Relaxed crystal structures

Ca3Ga2O6 (P21/c), relaxed in r2SCAN:
{"group": "P2_1/c", "cell": {"a": 6.365, "b": 5.186, "c": 11.713, "beta": 120.5}, "sites": [["Ca", "2a", 0, 0, 0], ["Ca", "4e", 0.4586, 0.0434, 0.3523], ["Ga", "4e", 0.0261, 0.5823, 0.1807], ["O", "4e", 0.0426, 0.2255, 0.1921], ["O", "4e", 0.2818, 0.7513, 0.1857], ["O", "4e", 0.7435, 0.6771, 0.0287]]}

Ca3Ga2O6 (I4/mmm), relaxed in PBEsol:
{"group": "I4/mmm", "cell": {"a": 3.764, "c": 18.873}, "sites": [["Ca", "2a", 0, 0, 0], ["Ca", "4e", 0, 0, 0.182], ["Ga", "4e", 0, 0, 0.3975], ["O", "4e", 0, 0, 0.2992], ["O", "8g", 0, 0.5, 0.0815]]}

Ca3Ga2O6 (P21/c), relaxed in PBEsol:
{"group": "P2_1/c", "cell": {"a": 6.334, "b": 5.184, "c": 11.662, "beta": 120.39}, "sites": [["Ca", "2a", 0, 0, 0], ["Ca", "4e", 0.4588, 0.0425, 0.3522], ["Ga", "4e", 0.0264, 0.5819, 0.1806], ["O", "4e", 0.0447, 0.224, 0.1916], ["O", "4e", 0.2828, 0.7535, 0.1852], ["O", "4e", 0.7417, 0.6773, 0.0281]]}
